Relaxed structures from a DFT study of Zn on Pt's site at the top of the slip by 1/6[11-2] on (111) in Pt (Fm-3m)

They can include metastable forms and reference structures, such as a clean host or a free molecule. Learned potentials proposed many of the starting structures, and made any amorphous part.

A guest at one site (Pt119Zn), relaxed in r2SCAN with the slip held:
120
Lattice="8.3613 -4.8274 0 0 9.6548 0 -0.1672 1.5126 22.8473" pbc="T T T"
Pt 5.572 -1.609 1.09
Pt 1.395 0.805 1.1
Pt 4.18 0.805 1.101
Pt 6.967 0.805 1.091
Pt 0.001 3.218 1.097
Pt 2.787 3.217 1.104
Pt 5.573 3.218 1.097
Pt 1.393 5.631 1.091
Pt 4.18 5.631 1.092
Pt 6.968 5.633 1.09
Pt 0.001 8.046 1.09
Pt 2.787 8.046 1.093
Pt 4.18 -0.802 3.375
Pt 6.972 -0.807 3.362
Pt 0.004 1.608 3.376
Pt 2.788 1.609 3.397
Pt 5.571 1.608 3.377
Pt 1.396 4.021 3.378
Pt 4.177 4.02 3.379
Pt 6.963 4.021 3.363
Pt 0 6.437 3.365
Pt 2.787 6.441 3.362
Pt 5.574 6.436 3.365
Pt 1.395 8.854 3.374
Pt 6.967 -2.412 5.639
Pt 5.576 -0.002 5.64
Pt 6.969 2.416 5.641
Pt -0.003 4.829 5.641
Pt 2.786 4.829 5.642
Pt 5.576 4.828 5.642
Pt 1.394 7.24 5.64
Pt 4.18 7.238 5.641
Pt -0.001 9.654 5.638
Pt 2.788 0.001 5.675
Pt 1.395 2.414 5.677
Pt 4.18 2.413 5.68
Pt 5.554 -1.601 7.911
Pt 6.951 0.818 7.911
Pt -0.018 3.229 7.915
Pt 5.592 3.23 7.92
Pt 1.39 5.611 7.912
Pt 4.184 5.611 7.914
Pt 6.983 5.645 7.91
Pt 2.786 8.024 7.914
Pt 0.018 8.053 7.91
Pt 1.412 0.815 7.959
Pt 4.163 0.816 7.964
Pt 2.789 3.197 7.965
Pt 4.153 -0.775 10.208
Pt 6.96 -0.798 10.203
Pt 0.026 1.618 10.208
Zn 2.776 1.606 10.242
Pt 5.549 1.619 10.216
Pt 1.404 3.984 10.212
Pt 4.175 3.993 10.219
Pt 6.98 4.03 10.202
Pt 0.006 6.431 10.199
Pt 2.788 6.425 10.205
Pt 5.572 6.444 10.2
Pt 1.417 8.869 10.207
Pt 5.39 -1.705 12.537
Pt 8.184 -1.708 12.541
Pt 1.231 0.71 12.517
Pt 4.023 0.716 12.503
Pt 6.797 0.708 12.542
Pt 2.632 3.126 12.506
Pt 5.421 3.13 12.547
Pt 8.201 3.12 12.536
Pt 1.217 5.52 12.539
Pt 4.012 5.533 12.544
Pt 6.802 5.542 12.537
Pt 2.614 7.942 12.54
Pt 8.199 -3.312 14.837
Pt 4.009 -0.901 14.839
Pt 6.796 -0.9 14.839
Pt 2.624 1.514 14.814
Pt 5.404 1.515 14.84
Pt 8.193 1.513 14.844
Pt 1.224 3.922 14.841
Pt 4.014 3.922 14.842
Pt 6.806 3.93 14.842
Pt 2.618 6.335 14.841
Pt 5.407 6.339 14.844
Pt 1.231 8.756 14.836
Pt 6.801 -2.51 17.112
Pt 2.621 -0.095 17.104
Pt 5.406 -0.098 17.108
Pt 8.192 -0.095 17.115
Pt 1.228 2.317 17.106
Pt 4.012 2.316 17.107
Pt 6.8 2.319 17.114
Pt 2.619 4.73 17.113
Pt 5.408 4.73 17.116
Pt 8.196 4.732 17.107
Pt 1.227 7.145 17.112
Pt 4.013 7.141 17.114
Pt 5.407 -1.706 19.384
Pt 8.195 -1.705 19.387
Pt 1.228 0.709 19.381
Pt 4.011 0.708 19.381
Pt 6.798 0.708 19.385
Pt 2.619 3.122 19.386
Pt 5.406 3.122 19.388
Pt 8.195 3.122 19.384
Pt 1.226 5.535 19.389
Pt 4.013 5.534 19.389
Pt 6.803 5.536 19.385
Pt 2.62 7.948 19.384
Pt 8.195 -3.315 21.661
Pt 4.013 -0.901 21.658
Pt 6.801 -0.901 21.662
Pt 2.62 1.512 21.666
Pt 5.406 1.513 21.661
Pt 8.194 1.512 21.662
Pt 1.227 3.926 21.67
Pt 4.013 3.926 21.669
Pt 6.8 3.927 21.662
Pt 2.62 6.339 21.665
Pt 5.407 6.34 21.662
Pt 1.226 8.754 21.658

A guest at one site (Pt119Zn), relaxed in r2SCAN with the slip held:
120
Lattice="8.3613 -4.8274 0 0 9.6548 0 -0.1672 1.5126 22.8473" pbc="T T T"
Pt 5.58 -1.612 1.087
Pt 1.394 0.804 1.118
Pt 4.178 0.803 1.099
Pt 6.968 0.805 1.092
Pt 0.003 3.216 1.1
Pt 2.784 3.216 1.1
Pt 5.568 3.215 1.088
Pt 1.394 5.637 1.088
Pt 4.18 5.633 1.092
Pt 6.97 5.631 1.1
Pt 0 8.05 1.099
Pt 2.787 8.05 1.098
Pt 4.186 -0.807 3.366
Pt 6.966 -0.803 3.371
Pt 0.001 1.609 3.401
Pt 2.787 1.609 3.401
Pt 5.575 1.61 3.371
Pt 1.393 4.027 3.369
Pt 4.182 4.024 3.371
Pt 6.963 4.021 3.367
Pt -0.001 6.435 3.37
Pt 2.787 6.435 3.37
Pt 5.573 6.437 3.371
Pt 1.394 8.85 3.4
Pt 6.95 -2.403 5.648
Pt 5.554 0.015 5.648
Pt 4.199 2.425 5.648
Pt 6.991 2.424 5.647
Pt -0.005 4.803 5.648
Pt 2.791 4.802 5.648
Pt 5.594 4.842 5.648
Pt 1.394 7.22 5.647
Pt 4.157 7.249 5.647
Pt 2.766 0.012 5.683
Pt 1.393 2.388 5.686
Pt 0.022 9.668 5.684
Pt 5.568 -1.606 7.905
Zn 1.4 0.808 7.95
Pt 4.147 0.806 7.912
Pt 6.967 0.804 7.901
Pt 0.011 3.191 7.913
Pt 2.772 3.189 7.914
Pt 5.579 3.221 7.905
Pt 1.393 5.625 7.905
Pt 4.181 5.631 7.901
Pt 7.001 5.635 7.911
Pt 0.018 8.072 7.91
Pt 2.769 8.07 7.91
Pt 4.188 -0.81 10.205
Pt 6.982 -0.813 10.198
Pt 0.005 1.599 10.18
Pt 2.794 1.613 10.185
Pt 5.57 1.598 10.195
Pt 1.393 4.031 10.206
Pt 4.168 4.025 10.197
Pt 6.957 4.015 10.206
Pt -0.005 6.447 10.196
Pt 5.581 6.427 10.195
Pt 2.786 6.453 10.197
Pt 1.387 8.861 10.179
Pt 5.408 -1.705 12.538
Pt 8.196 -1.7 12.545
Pt 1.223 0.706 12.522
Pt 4.01 0.707 12.539
Pt 6.8 0.71 12.538
Pt 2.616 3.119 12.541
Pt 5.406 3.121 12.536
Pt 8.195 3.121 12.543
Pt 1.228 5.537 12.54
Pt 4.014 5.533 12.539
Pt 6.8 5.537 12.543
Pt 2.625 7.948 12.544
Pt 8.197 -3.316 14.84
Pt 4.017 -0.902 14.846
Pt 6.804 -0.902 14.843
Pt 2.616 1.511 14.839
Pt 5.403 1.511 14.839
Pt 8.194 1.515 14.842
Pt 1.227 3.93 14.849
Pt 4.01 3.924 14.841
Pt 6.797 3.925 14.843
Pt 2.621 6.343 14.842
Pt 5.41 6.339 14.841
Pt 1.227 8.757 14.838
Pt 6.802 -2.51 17.115
Pt 2.619 -0.096 17.111
Pt 5.407 -0.097 17.112
Pt 8.194 -0.096 17.116
Pt 1.226 2.318 17.115
Pt 4.012 2.317 17.113
Pt 6.799 2.316 17.11
Pt 2.62 4.732 17.115
Pt 5.407 4.73 17.112
Pt 8.194 4.731 17.111
Pt 1.226 7.145 17.111
Pt 4.015 7.143 17.112
Pt 5.407 -1.706 19.386
Pt 8.194 -1.706 19.393
Pt 1.226 0.708 19.39
Pt 4.013 0.708 19.386
Pt 6.8 0.708 19.384
Pt 2.62 3.122 19.392
Pt 5.407 3.121 19.385
Pt 8.194 3.122 19.384
Pt 1.226 5.535 19.388
Pt 4.014 5.535 19.385
Pt 6.801 5.535 19.387
Pt 2.619 7.95 19.384
Pt 8.195 -3.315 21.671
Pt 4.012 -0.901 21.661
Pt 6.801 -0.901 21.666
Pt 2.619 1.513 21.67
Pt 5.407 1.514 21.661
Pt 8.194 1.512 21.661
Pt 1.226 3.924 21.671
Pt 4.013 3.927 21.666
Pt 6.802 3.927 21.661
Pt 2.62 6.339 21.661
Pt 5.407 6.341 21.662
Pt 1.226 8.753 21.665

A guest at one site (Pt119Zn), relaxed in r2SCAN with the slip held:
120
Lattice="8.3613 -4.8274 0 0 9.6548 0 -0.1672 1.5126 22.8473" pbc="T T T"
Pt 5.574 -1.609 1.096
Pt 1.393 0.804 1.12
Pt 4.188 0.801 1.09
Pt 6.968 0.806 1.096
Pt 0.001 3.217 1.121
Pt 2.787 3.218 1.121
Pt 5.575 3.219 1.096
Pt 1.394 5.639 1.092
Pt 4.181 5.633 1.096
Pt 6.96 5.629 1.09
Pt -0.001 8.045 1.096
Pt 2.788 8.045 1.095
Pt 4.161 -0.797 3.377
Pt 6.952 -0.795 3.375
Pt 0.018 1.62 3.404
Pt 2.77 1.62 3.403
Pt 5.558 1.622 3.377
Pt 1.394 4.001 3.406
Pt 4.197 4.033 3.375
Pt 6.987 4.03 3.378
Pt -0.004 6.416 3.378
Pt 2.79 6.416 3.378
Pt 5.59 6.45 3.378
Pt 1.393 8.832 3.375
Pt 7.001 -2.414 5.641
Pt 2.771 0.029 5.64
Pt 5.574 -0.001 5.642
Zn 1.393 2.413 5.641
Pt 4.148 2.414 5.64
Pt 6.967 2.413 5.643
Pt 0.017 4.799 5.642
Pt 2.771 4.801 5.642
Pt 5.574 4.827 5.643
Pt 1.393 7.242 5.643
Pt 4.181 7.242 5.643
Pt 0.015 9.682 5.641
Pt 5.591 -1.623 7.903
Pt 1.395 0.828 7.87
Pt 4.196 0.795 7.904
Pt 6.988 0.797 7.903
Pt 0.02 3.208 7.873
Pt 2.767 3.207 7.874
Pt 5.557 3.204 7.903
Pt 4.16 5.624 7.904
Pt 6.952 5.623 7.904
Pt 1.393 5.65 7.905
Pt -0.003 8.067 7.902
Pt 2.791 8.067 7.902
Pt 4.172 -0.806 10.207
Pt 6.953 -0.798 10.213
Pt 0.003 1.611 10.178
Pt 2.785 1.611 10.179
Pt 5.572 1.613 10.208
Pt 1.395 4.021 10.181
Pt 4.198 4.033 10.213
Pt 6.976 4.023 10.206
Pt -0.004 6.43 10.21
Pt 2.788 6.432 10.209
Pt 5.578 6.442 10.207
Pt 1.392 8.835 10.211
Pt 5.404 -1.704 12.548
Pt 8.195 -1.707 12.534
Pt 1.227 0.71 12.532
Pt 4.011 0.711 12.538
Pt 2.62 3.12 12.53
Pt 5.408 3.124 12.549
Pt 8.195 3.12 12.548
Pt 1.226 5.531 12.543
Pt 6.804 5.538 12.541
Pt 6.798 0.708 12.552
Pt 4.014 5.535 12.551
Pt 2.619 7.947 12.551
Pt 8.196 -3.315 14.841
Pt 4.015 -0.901 14.845
Pt 6.805 -0.903 14.846
Pt 2.619 1.513 14.84
Pt 5.406 1.512 14.845
Pt 8.195 1.513 14.849
Pt 1.226 3.926 14.844
Pt 4.008 3.925 14.846
Pt 6.799 3.927 14.845
Pt 2.619 6.341 14.849
Pt 5.408 6.339 14.846
Pt 1.226 8.756 14.843
Pt 6.802 -2.51 17.115
Pt 2.62 -0.096 17.112
Pt 5.408 -0.097 17.113
Pt 8.195 -0.096 17.12
Pt 1.227 2.317 17.116
Pt 4.013 2.317 17.114
Pt 6.8 2.317 17.115
Pt 2.619 4.731 17.12
Pt 5.406 4.73 17.114
Pt 8.194 4.731 17.112
Pt 1.226 7.145 17.116
Pt 4.014 7.144 17.116
Pt 5.407 -1.705 19.387
Pt 8.195 -1.705 19.394
Pt 1.226 0.709 19.388
Pt 4.012 0.708 19.385
Pt 6.8 0.708 19.391
Pt 2.619 3.122 19.393
Pt 5.407 3.122 19.387
Pt 8.194 3.121 19.386
Pt 1.226 5.534 19.394
Pt 4.014 5.535 19.391
Pt 6.802 5.535 19.386
Pt 2.62 7.949 19.386
Pt 8.195 -3.312 21.669
Pt 4.013 -0.901 21.664
Pt 6.803 -0.902 21.67
Pt 2.619 1.516 21.669
Pt 5.411 1.51 21.659
Pt 8.197 1.51 21.67
Pt 1.226 3.926 21.684
Pt 4.011 3.926 21.67
Pt 6.801 3.926 21.664
Pt 2.617 6.338 21.67
Pt 5.403 6.338 21.659
Pt 1.226 8.758 21.658

A guest at one site (Pt119Zn), relaxed in r2SCAN with the slip held:
120
Lattice="8.3613 -4.8274 0 0 9.6548 0 -0.1672 1.5126 22.8473" pbc="T T T"
Pt 5.555 -1.602 1.101
Pt 8.346 -1.6 1.099
Pt 1.411 0.815 1.127
Pt 4.164 0.815 1.127
Pt 6.952 0.817 1.101
Pt 2.787 3.198 1.129
Pt 5.59 3.227 1.099
Pt 1.39 5.612 1.102
Pt 4.184 5.612 1.102
Pt 6.984 5.645 1.101
Pt 2.787 8.027 1.099
Pt 0.019 8.053 1.101
Pt 4.166 -0.778 3.368
Pt 6.969 -0.804 3.369
Pt 0.034 1.609 3.368
Zn 2.787 1.607 3.364
Pt 5.54 1.609 3.368
Pt 1.41 3.997 3.369
Pt 4.164 3.996 3.369
Pt 6.967 4.023 3.369
Pt -0.001 6.438 3.369
Pt 2.787 6.438 3.37
Pt 5.576 6.437 3.37
Pt 1.409 8.877 3.368
Pt 6.986 -2.427 5.633
Pt 2.787 0.022 5.603
Pt 5.591 -0.009 5.635
Pt 1.413 2.402 5.605
Pt 4.161 2.402 5.604
Pt 6.949 2.4 5.633
Pt 0.021 4.82 5.634
Pt 2.787 4.846 5.636
Pt 5.553 4.82 5.634
Pt 1.39 7.262 5.633
Pt 4.185 7.263 5.633
Pt -0.017 9.645 5.635
Pt 5.576 -1.61 7.906
Pt 1.394 0.804 7.883
Pt 4.181 0.805 7.883
Pt 6.969 0.804 7.906
Pt -0.004 3.221 7.913
Pt 2.788 3.218 7.884
Pt 5.578 3.221 7.912
Pt 1.394 5.633 7.907
Pt 4.18 5.634 7.907
Pt 6.966 5.631 7.907
Pt -0.002 8.044 7.906
Pt 2.787 8.041 7.911
Pt 4.177 -0.803 10.203
Pt 6.961 -0.8 10.214
Pt 0.002 1.611 10.205
Pt 2.786 1.609 10.19
Pt 5.572 1.612 10.204
Pt 1.393 4.019 10.205
Pt 4.182 4.02 10.205
Pt 6.974 4.025 10.214
Pt 0.001 6.436 10.207
Pt 2.789 6.43 10.215
Pt 5.574 6.437 10.207
Pt 1.396 8.85 10.204
Pt 5.409 -1.705 12.545
Pt 8.196 -1.707 12.549
Pt 1.227 0.708 12.542
Pt 4.013 0.708 12.541
Pt 6.802 0.707 12.546
Pt 2.62 3.121 12.544
Pt 5.405 3.121 12.548
Pt 8.192 3.122 12.545
Pt 1.227 5.536 12.548
Pt 4.012 5.536 12.548
Pt 6.799 5.536 12.546
Pt 2.62 7.95 12.547
Pt 8.195 -3.316 14.847
Pt 4.014 -0.9 14.844
Pt 6.802 -0.901 14.847
Pt 2.62 1.512 14.848
Pt 5.406 1.512 14.846
Pt 8.194 1.513 14.845
Pt 6.799 3.926 14.846
Pt 2.62 6.34 14.849
Pt 5.407 6.34 14.845
Pt 1.227 8.755 14.845
Pt 1.227 3.926 14.852
Pt 4.012 3.926 14.851
Pt 6.8 -2.51 17.115
Pt 2.62 -0.096 17.117
Pt 5.406 -0.097 17.114
Pt 8.194 -0.096 17.119
Pt 1.227 2.318 17.122
Pt 4.013 2.318 17.122
Pt 6.801 2.317 17.114
Pt 2.62 4.73 17.122
Pt 5.407 4.731 17.118
Pt 8.195 4.731 17.114
Pt 1.226 7.144 17.114
Pt 4.014 7.144 17.114
Pt 5.406 -1.706 19.388
Pt 8.196 -1.707 19.394
Pt 1.227 0.712 19.393
Pt 4.013 0.712 19.393
Pt 6.804 0.705 19.383
Pt 2.62 3.122 19.408
Pt 5.405 3.121 19.394
Pt 8.195 3.121 19.388
Pt 1.228 5.533 19.394
Pt 4.011 5.533 19.394
Pt 6.797 5.532 19.383
Pt 2.62 7.954 19.383
Pt 8.188 -3.318 21.661
Pt 4.014 -0.902 21.666
Pt 6.8 -0.9 21.666
Pt 2.62 1.512 21.691
Pt 5.413 1.509 21.661
Pt 8.194 1.514 21.666
Pt 1.227 3.926 21.691
Pt 4.012 3.926 21.691
Pt 6.801 3.927 21.666
Pt 2.62 6.347 21.661
Pt 5.407 6.341 21.666
Pt 1.225 8.753 21.666

A guest at one site (Pt119Zn), relaxed in r2SCAN with the slip held:
120
Lattice="8.3613 -4.8274 0 0 9.6548 0 -0.1672 1.5126 22.8473" pbc="T T T"
Pt 5.575 -1.609 1.093
Zn 1.394 0.806 1.091
Pt 4.148 0.804 1.092
Pt 6.967 0.804 1.093
Pt 0.016 3.191 1.094
Pt 2.771 3.191 1.094
Pt 5.574 3.218 1.093
Pt 1.393 5.632 1.094
Pt 4.181 5.632 1.093
Pt 7 5.631 1.093
Pt 0.016 8.073 1.092
Pt 2.771 8.073 1.092
Pt 0.018 1.598 3.333
Pt 2.769 1.598 3.332
Pt 1.393 8.87 3.332
Pt 4.197 -0.814 3.363
Pt 6.988 -0.811 3.361
Pt 5.557 1.596 3.36
Pt 1.394 4.041 3.363
Pt 4.161 4.016 3.361
Pt 6.952 4.013 3.363
Pt 5.591 6.424 3.361
Pt -0.004 6.457 3.361
Pt 2.791 6.458 3.361
Pt 6.963 -2.41 5.643
Pt 2.786 0 5.614
Pt 5.575 0 5.638
Pt 1.394 2.413 5.615
Pt 4.185 2.417 5.643
Pt 6.966 2.413 5.638
Pt 0 4.829 5.639
Pt 2.788 4.829 5.639
Pt 5.573 4.827 5.638
Pt 1.394 7.234 5.642
Pt 4.183 7.24 5.638
Pt 0.001 9.655 5.614
Pt 5.569 -1.607 7.914
Pt 1.394 0.805 7.891
Pt 4.177 0.805 7.903
Pt 6.968 0.804 7.909
Pt 0.001 3.215 7.905
Pt 2.786 3.215 7.905
Pt 5.579 3.221 7.914
Pt 1.393 5.627 7.914
Pt 4.181 5.632 7.909
Pt 6.972 5.633 7.903
Pt 0.003 8.048 7.903
Pt 2.784 8.047 7.903
Pt 4.18 -0.805 10.205
Pt 6.968 -0.805 10.212
Pt 0 1.61 10.206
Pt 2.788 1.611 10.205
Pt 5.575 1.608 10.209
Pt 1.394 4.024 10.209
Pt 4.181 4.023 10.211
Pt 6.967 4.021 10.206
Pt 0 6.436 10.209
Pt 2.786 6.436 10.209
Pt 5.574 6.436 10.209
Pt 1.393 8.853 10.204
Pt 5.408 -1.705 12.547
Pt 1.226 0.706 12.549
Pt 4.014 0.708 12.544
Pt 6.801 0.709 12.548
Pt 5.407 3.123 12.547
Pt 8.194 3.123 12.544
Pt 1.226 5.535 12.549
Pt 4.013 5.536 12.548
Pt 6.8 5.536 12.546
Pt 2.62 7.95 12.544
Pt 8.195 -1.707 12.552
Pt 2.619 3.12 12.55
Pt 4.013 -0.901 14.845
Pt 5.406 1.514 14.846
Pt 8.193 1.513 14.846
Pt 4.011 3.926 14.85
Pt 6.801 3.927 14.846
Pt 2.621 6.34 14.846
Pt 5.408 6.341 14.846
Pt 1.226 8.754 14.849
Pt 8.195 -3.315 14.853
Pt 6.802 -0.901 14.85
Pt 2.619 1.512 14.852
Pt 1.226 3.925 14.854
Pt 6.803 -2.512 17.122
Pt 2.619 -0.093 17.121
Pt 5.411 -0.1 17.111
Pt 8.196 -0.098 17.122
Pt 1.226 2.318 17.136
Pt 4.011 2.316 17.121
Pt 6.801 2.317 17.116
Pt 2.618 4.729 17.122
Pt 5.403 4.728 17.111
Pt 8.195 4.734 17.121
Pt 1.226 7.15 17.111
Pt 4.013 7.144 17.116
Pt 5.406 -1.706 19.391
Pt 8.195 -1.706 19.415
Pt 1.226 0.709 19.415
Pt 4.019 0.705 19.385
Pt 6.799 0.709 19.39
Pt 2.619 3.122 19.415
Pt 5.408 3.122 19.39
Pt 8.193 3.121 19.39
Pt 1.226 5.542 19.386
Pt 4.015 5.536 19.39
Pt 6.795 5.532 19.386
Pt 2.62 7.948 19.39
Pt 3.995 -0.894 21.672
Pt 6.786 -0.892 21.67
Pt -0.15 1.523 21.699
Pt 2.603 1.522 21.699
Pt 5.391 1.526 21.671
Pt 8.19 1.492 21.672
Pt 1.226 3.906 21.699
Pt 4.028 3.936 21.669
Pt 6.819 3.933 21.672
Pt 2.623 6.32 21.672
Pt 5.423 6.353 21.671
Pt 1.226 8.735 21.669
